Relaxed point defects in Ag2MgSiTe4 (I-4)

Each is one defect in a periodic cell, named by the atoms that it adds and removes. Nearby atoms may have rearranged, and its site needn't be the most stable one. Unless it was free, the lattice is the bulk crystal's, which may come from another functional.

One Te vacancy (Ag12Mg6Si6Te23, charge +2), relaxed in r2SCAN+rVV10:
47
Lattice="-9.5192 3.1731 -6.1079 -3.1731 9.5192 6.1079 3.1731 9.5192 -6.1079" pbc="T T T"
Ag -6.324 9.361 -9.371
Te -8.035 11.169 -7.838
Te -1.739 11.242 -7.831
Te -4.658 14.21 -7.768
Te -4.657 7.825 -7.742
Te -8.019 17.574 -7.711
Mg -6.414 6.309 -6.172
Ag -9.469 9.507 -6.155
Ag -3.061 9.537 -6.168
Mg -6.277 12.621 -6.228
Ag -8.983 15.961 -5.677
Mg 1.204 7.305 -4.924
Te -4.801 10.952 -4.554
Te -4.975 17.344 -4.609
Te -7.876 20.781 -4.632
Te -4.88 4.69 -4.524
Te -7.791 8.068 -4.533
Te -1.417 8.107 -4.46
Te 1.426 11.012 -4.51
Te -1.6 14.376 -4.51
Te -7.735 14.011 -4.202
Si -7.104 16.358 -3.806
Ag -2.754 12.216 -3.274
Si -6.402 3.213 -3.123
Ag -9.529 6.369 -3.14
Ag -3.15 6.381 -3.062
Si -6.286 9.505 -3.099
Si -0.045 9.628 -2.962
Ag -9.898 12.597 -2.959
Si -0.094 15.787 -3.018
Te -7.737 11.119 -1.777
Te -1.484 4.672 -1.613
Te -4.841 8.082 -1.605
Te -1.794 17.065 -1.638
Te -11.415 14.337 -1.476
Te -1.201 11.137 -1.301
Mg -9.444 9.68 -0.165
Ag -6.354 6.388 -0.076
Ag -0.356 18.857 -0.112
Mg -3.243 3.199 -0.046
Mg -3.072 9.516 -0.018
Ag -6.617 12.277 0.371
Te -1.807 14.019 1.424
Te -1.77 7.659 1.584
Te -4.552 11.148 1.623
Ag -6.34 9.537 3.039
Si -3.195 12.699 3.099

One Te vacancy (Ag12Mg6Si6Te23, charge -2), loosely relaxed in r2SCAN+rVV10:
47
Lattice="-9.5192 3.1731 -6.1079 -3.1731 9.5192 6.1079 3.1731 9.5192 -6.1079" pbc="T T T"
Ag -6.316 9.365 -9.247
Ag -6.33 15.864 -9.114
Te -8.02 11.154 -7.752
Te -1.751 11.206 -7.764
Te -4.578 7.765 -7.73
Te -8.028 17.618 -7.672
Te -4.622 14.194 -7.632
Mg -6.284 6.374 -6.092
Ag -3.211 9.509 -6.095
Mg -0.066 12.681 -6.129
Mg -6.464 12.771 -6.085
Ag -9.435 16.048 -5.855
Te -4.806 4.517 -4.64
Te -1.414 7.999 -4.639
Te -4.945 17.485 -4.583
Te -7.801 8.111 -4.461
Te 1.467 11.011 -4.495
Te -4.88 11.066 -4.502
Te -1.574 14.396 -4.499
Te -7.912 20.793 -4.542
Te -7.762 14.458 -4.371
Ag -3.1 6.262 -3.236
Si -6.386 3.213 -3.091
Si 0.003 9.457 -3.087
Ag -2.905 12.371 -3.136
Ag -3.094 18.916 -3.071
Si -6.302 9.579 -3.006
Ag -9.459 12.683 -3.01
Si -0.099 15.825 -2.976
Si -5.964 15.716 -2.828
Te -4.772 8.04 -1.69
Te -1.471 4.639 -1.577
Te -7.544 11.189 -1.5
Te -11.277 14.369 -1.539
Te -1.741 17.026 -1.472
Te -1.272 10.957 -1.436
Mg -3.961 15.257 -0.373
Ag -5.733 13.305 -0.291
Mg -9.45 9.725 -0.062
Ag -0.244 18.923 -0.14
Ag -6.371 6.53 0.017
Mg -3.194 9.563 0.043
Ag -0.052 6.405 0.055
Te -4.735 11.257 1.61
Te -1.893 14.226 1.559
Te -1.78 7.831 1.722
Si -3.175 12.658 3.054

One Te vacancy (Ag12Mg6Si6Te23, charge +1, atomic moments summing to 0.6 μB), relaxed in r2SCAN+rVV10:
47
Lattice="-9.5192 3.1731 -6.1079 -3.1731 9.5192 6.1079 3.1731 9.5192 -6.1079" pbc="T T T"
Ag -6.313 9.327 -9.298
Te -8.028 11.178 -7.843
Te -1.74 11.24 -7.79
Te -4.663 14.182 -7.764
Te -4.642 7.804 -7.666
Te -8.011 17.566 -7.728
Mg -6.409 6.321 -6.167
Mg -6.343 12.68 -6.18
Ag -9.462 9.531 -6.146
Ag -3.091 9.529 -6.141
Mg -0.056 12.71 -6.137
Ag -9.077 15.913 -5.754
Mg 1.256 7.305 -4.914
Te -4.836 10.972 -4.556
Te -4.91 17.283 -4.562
Te -7.853 20.725 -4.619
Te -4.896 4.664 -4.521
Te -7.796 8.067 -4.525
Te -1.395 8.078 -4.503
Te 1.436 10.986 -4.51
Te -1.565 14.389 -4.509
Te -7.624 14.104 -4.166
Si -7.295 16.617 -3.957
Ag -2.773 12.232 -3.307
Si -6.405 3.182 -3.11
Ag -9.522 6.36 -3.133
Ag -3.136 6.363 -3.088
Si -6.3 9.518 -3.086
Ag -9.808 12.726 -3.08
Ag -3.234 19.037 -3.096
Si -0.062 9.602 -2.975
Si -0.053 15.806 -3.02
Te -7.794 11.087 -1.771
Te -1.48 4.672 -1.595
Te -4.834 8.072 -1.63
Te -1.754 17.08 -1.636
Te -11.395 14.334 -1.488
Te -1.256 11.102 -1.342
Ag -6.34 6.363 -0.102
Mg -9.375 9.568 -0.1
Ag -0.294 18.849 -0.099
Mg -3.111 9.512 -0.013
Ag -6.645 12.234 0.365
Te -1.82 14.026 1.446
Te -1.75 7.708 1.586
Te -4.573 11.143 1.652
Si -3.196 12.698 3.108

One Te vacancy (Ag12Mg6Si6Te23, charge -1, atomic moments summing to 0.5 μB), loosely relaxed in r2SCAN+rVV10:
47
Lattice="-9.5192 3.1731 -6.1079 -3.1731 9.5192 6.1079 3.1731 9.5192 -6.1079" pbc="T T T"
Ag -6.249 9.45 -9.169
Ag -6.348 15.842 -9.096
Te -1.714 11.173 -7.773
Te -4.659 7.724 -7.659
Te -8.016 11.145 -7.725
Te -4.571 14.159 -7.689
Te -8.003 17.62 -7.632
Ag -3.236 9.53 -6.111
Mg -0.027 12.654 -6.124
Mg -6.411 12.754 -6.103
Mg -6.446 6.36 -6.044
Ag -9.505 15.966 -6.026
Te -4.846 4.517 -4.692
Te -1.467 8.031 -4.57
Te -4.91 11.042 -4.471
Te 1.47 10.971 -4.466
Te -7.913 14.369 -4.465
Te -1.513 14.373 -4.472
Te -7.829 20.751 -4.541
Te -7.875 8.14 -4.425
Te -4.926 17.236 -4.356
Ag -3.211 6.256 -3.224
Ag -2.903 12.364 -3.174
Si -6.322 3.179 -3.108
Si 0.014 9.44 -3.047
Si -6.345 9.568 -2.966
Si -0.045 15.827 -2.964
Ag -9.453 12.576 -2.946
Si -6.268 15.543 -2.788
Te -4.831 8.014 -1.65
Te -1.496 4.66 -1.607
Te -11.326 14.352 -1.584
Te -1.674 17.167 -1.565
Te -1.359 10.887 -1.46
Te -7.54 11.153 -1.395
Ag -5.619 13.873 -0.9
Mg -3.53 15.513 -0.118
Ag -0.165 18.912 -0.058
Ag -0.085 6.405 0.036
Ag -6.374 6.451 0.056
Mg -3.276 9.543 0.088
Mg -9.347 9.552 0.076
Te -4.767 11.472 1.421
Te -1.753 14.21 1.628
Te -1.78 7.835 1.714
Ag -6.22 9.549 2.861
Si -3.205 12.68 3.032

One Mg vacancy (Ag12Mg5Si6Te24, charge -2), relaxed in r2SCAN+rVV10:
47
Lattice="-9.5192 3.1731 -6.1079 -3.1731 9.5192 6.1079 3.1731 9.5192 -6.1079" pbc="T T T"
Si -3.205 12.744 -9.104
Ag -6.477 9.665 -9.02
Ag -6.219 15.716 -9.03
Te -4.623 7.879 -7.71
Te -1.699 11.217 -7.714
Te -8.084 17.516 -7.701
Te -7.959 11.505 -7.524
Te -4.764 13.871 -7.529
Ag -9.368 9.574 -6.2
Ag -3.302 15.764 -6.231
Ag -9.493 3.192 -6.085
Mg -6.335 6.393 -6.112
Mg -0.011 12.696 -6.086
Mg -6.353 19.026 -6.114
Ag -3.25 9.646 -5.98
Ag -9.493 15.75 -6.002
Te -5.18 11.081 -4.686
Te -7.57 14.3 -4.707
Te -4.874 4.643 -4.505
Te -1.485 8.072 -4.524
Te 1.463 10.989 -4.475
Te -1.517 14.423 -4.513
Te -4.864 17.323 -4.512
Te -7.807 20.738 -4.479
Te -7.859 8.004 -4.445
Ag -3.318 12.549 -3.225
Ag -9.372 12.803 -3.212
Ag -3.165 6.355 -3.058
Si -6.303 9.529 -3.097
Si -6.431 15.859 -3.115
Si 0.016 9.479 -2.996
Te -1.516 11.03 -1.656
Te -4.899 14.405 -1.666
Te -1.424 4.651 -1.576
Te -4.91 8.025 -1.578
Te -7.817 10.971 -1.622
Te -11.179 14.374 -1.644
Te -1.444 17.337 -1.594
Mg -3.136 9.494 -0.012
Ag -6.344 12.697 -0.034
Mg -3.201 15.848 -0.015
Te -1.649 7.78 1.6
Te -4.623 11.236 1.591
Te -1.667 14.19 1.63
Si -3.158 6.329 3.05
Ag -6.349 9.517 3.043
Si -3.146 12.701 3.058

One Si vacancy (Ag12Mg6Si5Te24, charge -4), relaxed in r2SCAN+rVV10:
47
Lattice="-9.5192 3.1731 -6.1079 -3.1731 9.5192 6.1079 3.1731 9.5192 -6.1079" pbc="T T T"
Ag -6.213 9.453 -8.979
Ag -6.399 15.828 -8.993
Te -8.063 11.181 -7.788
Te -1.752 11.213 -7.694
Te -4.615 14.146 -7.602
Te -8.097 17.594 -7.591
Mg -6.295 6.565 -6.125
Ag -9.517 9.517 -6.105
Ag -3.41 9.504 -6.139
Mg -0.025 12.686 -6.111
Ag -9.507 15.636 -6.086
Mg -6.561 12.754 -6.037
Te -1.433 8.066 -4.703
Te -4.905 4.597 -4.598
Te 1.488 10.976 -4.501
Te -4.921 11.068 -4.479
Te -1.477 14.426 -4.526
Te -7.792 20.724 -4.509
Te -7.892 8.053 -4.395
Te -7.722 14.5 -4.439
Te -4.974 17.245 -4.43
Ag -3.13 6.335 -3.259
Ag -9.458 12.788 -3.286
Ag -3.294 18.951 -3.204
Si -0.033 9.455 -3.116
Si -6.363 3.202 -3.047
Si -6.357 9.586 -3.044
Si 0.002 15.851 -3.022
Ag -3.243 12.821 -2.885
Te -4.826 8.043 -1.713
Te -1.508 10.955 -1.713
Te -4.955 14.49 -1.658
Te -1.481 4.646 -1.634
Te -7.79 11.074 -1.606
Te -7.744 17.227 -1.642
Te -1.498 17.292 -1.585
Te -11.186 14.414 -1.545
Mg -3.179 15.594 -0.061
Ag -6.379 6.558 0.03
Mg -3.189 9.529 -0.019
Ag -12.67 12.647 -0.027
Ag -6.107 12.705 -0.017
Mg -9.303 9.477 0.078
Te -1.707 7.828 1.619
Te -4.628 11.156 1.711
Te -1.611 14.113 1.66
Si -3.112 12.673 3.073

One Si vacancy (Ag12Mg6Si5Te24, charge -3, atomic moments summing to 0.6 μB), relaxed in r2SCAN+rVV10:
47
Lattice="-9.5192 3.1731 -6.1079 -3.1731 9.5192 6.1079 3.1731 9.5192 -6.1079" pbc="T T T"
Ag -6.203 9.428 -9.061
Si -3.198 12.711 -9.138
Ag -6.388 15.847 -9
Te -8.057 11.167 -7.8
Te -1.735 11.206 -7.708
Te -4.606 14.162 -7.6
Te -8.097 17.585 -7.581
Mg -6.3 6.492 -6.116
Ag -9.519 9.518 -6.104
Ag -3.379 9.53 -6.136
Mg -0.027 12.688 -6.11
Mg -6.572 12.777 -6.075
Ag -9.474 15.632 -6.054
Ag -9.493 22.167 -6.112
Te -1.456 8.092 -4.66
Te -4.904 4.586 -4.567
Te 1.495 10.986 -4.494
Te -4.938 11.076 -4.509
Te -1.491 14.439 -4.529
Te -7.777 20.707 -4.514
Te -7.878 8.047 -4.424
Te -7.707 14.473 -4.39
Te -4.971 17.222 -4.37
Ag -9.465 12.762 -3.265
Ag -3.134 6.33 -3.235
Si -0.024 9.481 -3.103
Si -6.358 9.575 -3.057
Ag -3.264 12.816 -2.973
Si 0.004 15.844 -3.019
Te -4.832 8.047 -1.715
Te -1.503 10.988 -1.689
Te -1.478 4.65 -1.635
Te -7.808 11.046 -1.615
Te -11.199 14.398 -1.569
Te -4.984 14.479 -1.618
Te -7.721 17.22 -1.607
Te -1.485 17.322 -1.603
Mg -3.189 15.704 -0.055
Ag -6.384 6.591 0.044
Mg -3.181 9.515 -0.025
Ag -6.182 12.683 -0.009
Mg -9.288 9.434 0.088
Te -1.71 7.814 1.62
Te -1.621 14.114 1.619
Te -4.621 11.179 1.671
Ag -6.438 9.444 2.887
Si -3.12 12.684 3.067

One interstitial Te atom (Ag12Mg6Si6Te25, charge -2), loosely relaxed in r2SCAN+rVV10:
49
Lattice="-9.5192 3.1731 -6.1079 -3.1731 9.5192 6.1079 3.1731 9.5192 -6.1079" pbc="T T T"
Ag -6.354 9.452 -9.165
Te -1.998 11.355 -7.773
Te -4.537 7.864 -7.656
Te -7.985 11.2 -7.716
Te -4.637 14.261 -7.712
Te -7.962 17.645 -7.578
Mg -6.36 6.39 -6.193
Ag 3.057 9.551 -6.115
Mg 0.171 12.107 -6.079
Mg -6.171 12.577 -6.138
Ag -9.471 15.827 -6.126
Te -0.556 9.255 -5.809
Ag -3.184 15.49 -5.765
Ag -3.171 8.499 -5.285
Te -4.962 4.51 -4.735
Te -1.131 14.209 -4.595
Te -7.664 14.388 -4.563
Te -7.885 20.698 -4.584
Te -7.73 8.185 -4.549
Te -4.653 10.86 -4.494
Te -4.781 17.289 -4.405
Te 1.878 11.128 -4.133
Ag -4.434 6.794 -3.439
Si -6.493 3.246 -3.175
Si -0.014 9.417 -3.245
Ag -9.493 12.723 -3.244
Te -1.732 7.294 -3.129
Ag -3.06 12.779 -3.12
Si -6.339 9.655 -3.002
Si -6.284 15.835 -2.973
Ag -9.305 6.7 -2.901
Ag -3.229 19.094 -2.812
Te -1.38 10.989 -1.679
Te -7.832 11.179 -1.646
Te -11.127 14.248 -1.629
Te -1.426 17.132 -1.602
Te -1.46 4.234 -1.534
Te -4.739 14.436 -1.526
Te -5.295 8.184 -1.248
Ag -0.013 6.191 -0.234
Mg -3.04 9.405 -0.144
Ag -6.091 12.588 0.014
Mg -9.347 9.57 0.062
Mg -3.535 15.982 0.549
Te -1.575 7.712 1.498
Te -4.555 11.002 1.632
Te -1.73 14.08 1.591
Si -3.045 6.31 3.037
Si -3.109 12.519 3.076

One interstitial Te atom (Ag12Mg6Si6Te25, charge -1, atomic moments summing to 0.6 μB), loosely relaxed in r2SCAN+rVV10:
49
Lattice="-9.5192 3.1731 -6.1079 -3.1731 9.5192 6.1079 3.1731 9.5192 -6.1079" pbc="T T T"
Ag -6.328 9.43 -9.166
Te -4.544 7.816 -7.657
Te -7.951 11.213 -7.738
Te -2.004 11.308 -7.707
Te -4.633 14.231 -7.722
Te -8.005 17.629 -7.582
Mg -6.376 6.385 -6.167
Ag -9.462 15.747 -6.154
Ag 3.071 9.533 -6.117
Mg 0.091 12.276 -6.089
Mg -6.153 12.578 -6.123
Ag -3.211 15.604 -5.844
Te -0.619 9.207 -5.662
Ag -3.252 8.485 -5.276
Te -4.983 4.491 -4.728
Te -1.224 14.277 -4.58
Te -7.668 14.351 -4.56
Te -7.896 20.69 -4.563
Te -7.74 8.178 -4.531
Te -4.677 10.825 -4.494
Te -4.798 17.311 -4.385
Te 1.887 11.217 -4.242
Te -1.638 7.09 -3.373
Ag -4.32 6.658 -3.314
Si -6.474 3.21 -3.162
Si 0.155 9.522 -3.219
Ag -9.523 12.754 -3.203
Ag -3.062 12.72 -3.138
Si -6.368 9.657 -2.993
Si -6.286 15.81 -2.993
Ag -9.3 6.69 -2.87
Ag -3.235 19.105 -2.761
Te -1.384 10.93 -1.708
Te -7.866 11.158 -1.632
Te -11.173 14.291 -1.614
Te -4.758 14.37 -1.575
Te -1.442 17.169 -1.593
Te -1.431 4.381 -1.527
Te -5.237 8.201 -1.284
Ag 0.036 6.273 -0.151
Mg -3.081 9.476 -0.069
Ag -6.139 12.59 0.007
Mg -9.385 9.545 0.065
Mg -3.346 15.897 0.325
Te -1.609 7.751 1.523
Te -1.651 14.04 1.578
Te -4.6 11.066 1.673
Si -3.064 6.318 3.038
Si -3.111 12.584 3.068

One interstitial Mg atom (Ag12Mg7Si6Te24, charge +1, atomic moments summing to 0.6 μB), relaxed in r2SCAN+rVV10:
49
Lattice="-9.5192 3.1731 -6.1079 -3.1731 9.5192 6.1079 3.1731 9.5192 -6.1079" pbc="T T T"
Ag -6.24 12.658 -12.102
Ag -6.45 9.484 -9.266
Si -3.136 12.633 -9.104
Te -4.694 7.84 -7.769
Te -4.615 14.168 -7.762
Te -8.014 11.21 -7.737
Te -8.045 17.566 -7.739
Te -1.705 11.187 -7.629
Ag -9.457 9.489 -6.174
Mg -6.279 6.332 -6.09
Ag -3.227 9.444 -6.104
Mg -6.304 12.697 -6.127
Mg -0.028 12.731 -6.069
Ag -3.164 15.789 -6.098
Mg -6.32 18.988 -6.103
Te -1.441 7.984 -4.573
Te -7.813 14.429 -4.571
Te -4.806 4.586 -4.495
Te -7.811 8.022 -4.536
Te 1.462 10.946 -4.546
Te -4.857 10.976 -4.499
Te -4.849 17.275 -4.496
Te -1.488 14.403 -4.441
Te -7.75 20.673 -4.442
Ag -9.429 12.611 -3.215
Ag -9.543 6.33 -3.106
Ag -3.291 6.486 -3.062
Si -6.354 9.504 -3.082
Si 0.025 9.488 -3.053
Si -6.387 15.878 -3.057
Ag -3.269 19.081 -3.102
Ag -3.155 12.636 -3.031
Te -1.297 17.538 -1.764
Te -7.843 10.954 -1.655
Te -1.529 4.682 -1.608
Te -4.946 8.064 -1.563
Te -1.427 10.961 -1.607
Te -4.835 14.445 -1.571
Te -10.967 14.161 -1.511
Mg -2.949 16.077 -0.233
Ag -6.333 12.593 -0.11
Mg -3.178 9.529 -0.023
Ag -0.036 12.748 -0.019
Te -1.659 7.787 1.494
Te -1.837 14.181 1.509
Te -4.632 11.217 1.641
Mg -4.858 14.267 1.57
Si -3.102 6.372 3.002
Si -3.014 12.541 3.263

One interstitial Si atom (Ag12Mg6Si7Te24, charge +4), relaxed in r2SCAN+rVV10:
49
Lattice="-9.5192 3.1731 -6.1079 -3.1731 9.5192 6.1079 3.1731 9.5192 -6.1079" pbc="T T T"
Ag -6.368 12.699 -12.16
Ag -5.867 9.458 -9.106
Si -3.181 12.631 -9.142
Te -4.838 14.05 -7.853
Te -1.564 11.224 -7.761
Te -7.883 11.348 -7.8
Te -8.089 17.653 -7.72
Te -4.598 7.687 -7.497
Ag -3.158 9.61 -6.283
Ag -9.313 15.814 -6.201
Ag -3.532 15.75 -6.202
Mg -6.448 6.244 -6.022
Mg -0.204 12.716 -5.895
Mg -6.001 12.844 -5.679
Te -7.864 8.115 -4.591
Te -7.768 20.752 -4.59
Te -4.904 4.528 -4.529
Te 1.513 11.084 -4.526
Te -1.609 14.565 -4.547
Te -4.931 17.319 -4.464
Te -4.661 10.857 -4.387
Te -7.884 14.398 -4.41
Te -1.355 7.944 -4.268
Ag -9.56 6.527 -3.076
Si -6.373 9.523 -3.068
Ag -9.593 12.584 -3.125
Ag -3.16 12.828 -3.053
Ag -3.571 6.387 -3.05
Si 0.037 9.782 -2.99
Si -6.365 15.868 -3.001
Si 0.102 6.371 -2.818
Te -1.539 4.572 -1.784
Te -7.815 11.028 -1.677
Te -1.381 17.434 -1.668
Te -11.226 14.28 -1.621
Te -4.937 14.36 -1.559
Te -5.105 8.004 -1.505
Te -1.52 11.094 -1.535
Ag 0.031 6.351 -0.232
Mg -3.109 15.89 -0.249
Mg -3.202 9.416 -0.09
Mg -9.446 9.517 -0.047
Ag -6.372 12.622 -0.014
Te -1.667 7.748 1.461
Te -4.646 11.158 1.497
Te -1.698 14.293 1.785
Si -3.174 6.377 2.983
Ag -6.324 9.45 2.961
Si -3.168 12.459 3.013

Te in place of one Ag atom (Ag11Mg6Si6Te25, charge +3), loosely relaxed in r2SCAN+rVV10:
48
Lattice="-9.5192 3.1731 -6.1079 -3.1731 9.5192 6.1079 3.1731 9.5192 -6.1079" pbc="T T T"
Ag -6.452 9.418 -9.096
Te -4.645 7.813 -7.714
Te -8.042 11.213 -7.7
Te -1.778 11.175 -7.699
Te -4.66 14.188 -7.673
Te -8.088 17.558 -7.692
Ag -9.504 9.508 -6.13
Ag -3.215 9.482 -6.075
Mg -6.339 12.674 -6.063
Mg -6.283 6.408 -5.981
Te -4.853 4.594 -4.498
Te -7.837 8.096 -4.493
Te -1.477 8.05 -4.523
Te -4.865 10.97 -4.493
Te -7.818 14.411 -4.517
Te -1.491 14.408 -4.485
Te -4.866 17.323 -4.511
Te 1.384 11.141 -4.366
Te -7.773 20.586 -4.339
Ag -3.207 6.372 -3.07
Ag -9.433 12.624 -3.125
Ag -3.209 12.684 -3.075
Si -6.349 15.867 -3.056
Si -6.326 3.252 -2.976
Ag -9.454 6.424 -3.003
Si -0.044 9.44 -3.001
Si -6.337 9.533 -3.038
Te -11.087 14.497 -1.755
Te -1.572 17.282 -1.763
Te -1.473 4.681 -1.62
Te -4.89 8.045 -1.61
Te -7.774 11.027 -1.588
Te -1.46 11.006 -1.649
Te -4.87 14.406 -1.625
Mg -3.253 3.235 -0.11
Mg -9.448 9.475 -0.086
Ag -6.324 6.356 -0.008
Mg -3.168 9.519 -0.044
Ag 0.006 12.628 -0.026
Te -12.657 12.705 0
Ag -6.301 12.717 -0.016
Mg -3.206 15.809 0.067
Te -1.66 7.83 1.558
Te -4.665 11.201 1.577
Te -1.679 14.085 1.583
Si -3.075 6.316 2.963
Ag -6.442 9.597 2.971
Si -3.273 12.729 2.994

Te in place of one Ag atom (Ag11Mg6Si6Te25, charge +2, atomic moments summing to 0.6 μB), loosely relaxed in r2SCAN+rVV10:
48
Lattice="-9.5192 3.1731 -6.1079 -3.1731 9.5192 6.1079 3.1731 9.5192 -6.1079" pbc="T T T"
Ag -6.453 9.409 -9.19
Si -3.134 12.68 -9.099
Te -1.696 11.114 -7.764
Te -8.038 11.22 -7.753
Te -8.022 17.461 -7.81
Te -4.639 7.882 -7.736
Te -4.607 14.124 -7.64
Mg -6.319 6.384 -6.121
Ag -9.467 9.538 -6.138
Ag -3.179 9.521 -6.075
Mg -6.376 12.672 -6.06
Ag -3.245 15.955 -6.062
Te -9.066 4.039 -5.548
Te -4.904 4.597 -4.52
Te -1.535 7.983 -4.513
Te -7.834 8.057 -4.529
Te -4.88 10.963 -4.49
Te -7.847 14.446 -4.54
Te -1.596 14.418 -4.471
Te -7.846 20.7 -4.466
Te -4.901 17.417 -4.449
Te 1.072 11.223 -4.295
Ag -9.362 12.445 -3.287
Ag -9.4 6.214 -3.135
Ag -3.169 6.232 -3.05
Si -6.322 9.471 -3.055
Si 0 15.816 -3.082
Si -6.371 15.885 -3.061
Si -0.165 9.41 -2.964
Ag -3.22 12.654 -3.01
Ag -2.991 18.838 -2.944
Te -10.988 14.432 -1.948
Te -1.394 4.611 -1.58
Te -4.889 7.96 -1.643
Te -7.756 10.963 -1.6
Te -4.903 14.433 -1.612
Te -1.539 10.948 -1.521
Te -1.165 17.364 -1.458
Mg -3.369 3.322 -0.154
Mg -9.516 9.457 -0.129
Mg -3.151 15.97 -0.124
Mg -3.293 9.47 0.023
Ag -6.345 12.723 -0.025
Ag -0.021 12.727 -0.049
Te -1.745 7.739 1.516
Te -1.778 14.149 1.494
Te -4.76 11.191 1.611
Si -3.243 12.688 2.941

Te in place of one Mg atom (Ag12Mg5Si6Te25, charge +2), loosely relaxed in r2SCAN+rVV10:
48
Lattice="-9.5192 3.1731 -6.1079 -3.1731 9.5192 6.1079 3.1731 9.5192 -6.1079" pbc="T T T"
Ag -6.325 9.484 -9.228
Te -4.55 14.328 -7.881
Te -8.159 11.105 -7.84
Te -4.675 7.812 -7.721
Te -1.709 11.213 -7.7
Te -8.062 17.584 -7.71
Ag -3.171 9.482 -6.16
Mg -6.34 6.308 -6.096
Te -6.325 12.708 -6.055
Ag -3.148 15.847 -6.064
Mg -6.365 19.053 -6.099
Te -4.842 4.62 -4.511
Te -1.493 8.04 -4.509
Te -7.804 8.069 -4.54
Te 1.49 10.967 -4.522
Te -1.451 14.386 -4.506
Te -4.87 17.337 -4.522
Te -7.84 20.763 -4.507
Te -7.982 14.488 -4.376
Te -4.705 10.849 -4.313
Si -6.296 3.131 -3.096
Ag -3.167 6.321 -3.074
Ag -9.594 6.439 -3.146
Si -0.056 9.572 -3.112
Si -6.393 9.46 -2.973
Ag -9.601 12.639 -3.005
Ag -3.077 12.732 -2.995
Si -6.295 15.917 -3.016
Si -0.013 15.872 -3.045
Te -1.455 4.658 -1.615
Te -4.88 7.996 -1.598
Te -7.813 11.002 -1.59
Te -1.463 10.967 -1.558
Te -11.242 14.4 -1.599
Te -4.891 14.375 -1.616
Te -1.468 17.349 -1.615
Mg -3.145 3.177 -0.007
Ag -0.042 6.333 0.025
Mg -3.218 9.505 0.034
Ag -6.322 12.682 -0.008
Ag -0.031 12.743 -0.032
Mg -3.173 15.873 -0.033
Te -1.721 7.804 1.603
Te -4.66 11.242 1.615
Te -1.714 14.167 1.594
Ag -6.344 9.518 3.043
Si -3.175 12.696 3.053
Ag -3.171 9.503 6.079

Te in place of one Mg atom (Ag12Mg5Si6Te25, charge +1, atomic moments summing to 0.6 μB), loosely relaxed in r2SCAN+rVV10:
48
Lattice="-9.5192 3.1731 -6.1079 -3.1731 9.5192 6.1079 3.1731 9.5192 -6.1079" pbc="T T T"
Ag -6.398 9.58 -9.187
Te -4.553 14.355 -8.053
Te -1.732 11.227 -7.764
Te -4.696 7.885 -7.695
Te -7.985 11.329 -7.716
Te -8.091 17.54 -7.736
Ag -9.467 9.622 -6.202
Mg -6.346 6.332 -6.099
Ag -3.148 9.526 -6.143
Ag -3.176 15.775 -6.118
Ag -9.52 15.876 -6.09
Mg -6.376 18.995 -6.129
Te -5.886 13.06 -5.659
Te -4.807 4.606 -4.593
Te -7.849 8.08 -4.571
Te 1.418 10.936 -4.582
Te -7.832 20.727 -4.564
Te -1.508 8.036 -4.498
Te -1.488 14.337 -4.523
Te -4.909 17.265 -4.548
Te -8.024 14.446 -4.274
Te -4.691 10.795 -4.23
Ag -9.676 6.417 -3.257
Si -6.31 3.153 -3.18
Ag -3.187 6.305 -3.081
Si -0.018 9.508 -3.064
Si -0.046 15.83 -3.071
Ag -3.232 18.997 -3.107
Si -6.413 9.403 -2.977
Si -6.372 15.931 -2.98
Ag -9.688 12.553 -2.944
Ag -3.073 12.725 -2.921
Te -1.431 4.686 -1.611
Te -4.882 7.978 -1.575
Te -7.818 10.96 -1.587
Te -11.27 14.404 -1.579
Te -4.9 14.414 -1.608
Te -1.499 17.327 -1.649
Te -1.431 10.952 -1.536
Mg -3.165 3.176 -0.068
Ag -6.282 12.642 -0.053
Mg -3.201 9.503 0.026
Mg -3.179 15.876 0
Ag -0.031 18.991 -0.039
Te -1.736 7.742 1.573
Te -4.658 11.22 1.625
Te -1.694 14.17 1.607
Si -3.179 12.703 3.05

Ag in place of one Te atom (Ag13Mg6Si6Te23, charge +3), loosely relaxed in r2SCAN+rVV10:
48
Lattice="-9.5192 3.1731 -6.1079 -3.1731 9.5192 6.1079 3.1731 9.5192 -6.1079" pbc="T T T"
Ag -6.317 9.554 -9.169
Te -1.686 11.251 -7.757
Te -4.593 14.233 -7.786
Te -8.022 11.209 -7.705
Te -7.964 17.609 -7.688
Te -4.594 7.8 -7.607
Mg -6.216 12.677 -6.222
Ag -9.424 15.869 -6.225
Ag -3.049 9.561 -6.092
Mg 0.025 12.676 -6.096
Mg -6.598 6.416 -5.99
Te -1.429 14.467 -4.552
Te -4.871 4.822 -4.476
Te -1.364 8.056 -4.519
Te -4.783 11.031 -4.534
Te 1.519 10.98 -4.483
Te -7.857 14.307 -4.539
Te -4.788 17.281 -4.471
Te -7.762 20.719 -4.527
Te -7.87 8.228 -4.439
Ag -2.684 12.36 -3.414
Si -6.687 16.147 -3.393
Si -6.324 3.203 -3.079
Ag -9.51 6.384 -3.101
Si -6.236 9.575 -3.068
Ag -3.029 6.417 -3.021
Si 0.046 9.542 -3.021
Ag -9.682 12.724 -2.934
Te -7.716 11.101 -1.659
Te -1.63 17.238 -1.732
Te -1.442 4.666 -1.564
Te -4.833 8.069 -1.628
Te -1.392 10.934 -1.503
Ag -7.815 14.36 -1.505
Te -11.365 14.299 -1.417
Ag -6.304 6.373 -0.076
Ag -0.04 6.416 -0.018
Mg -3.168 9.479 0.043
Mg -9.383 9.576 -0.024
Ag -0.215 18.759 0.045
Ag -6.536 12.545 0.292
Mg -2.216 16.383 0.784
Te -1.682 7.826 1.649
Te -4.546 11.295 1.579
Te -1.482 13.955 1.74
Ag -6.315 9.669 2.974
Si -3.128 6.339 3.089
Si -3.152 12.692 3.167
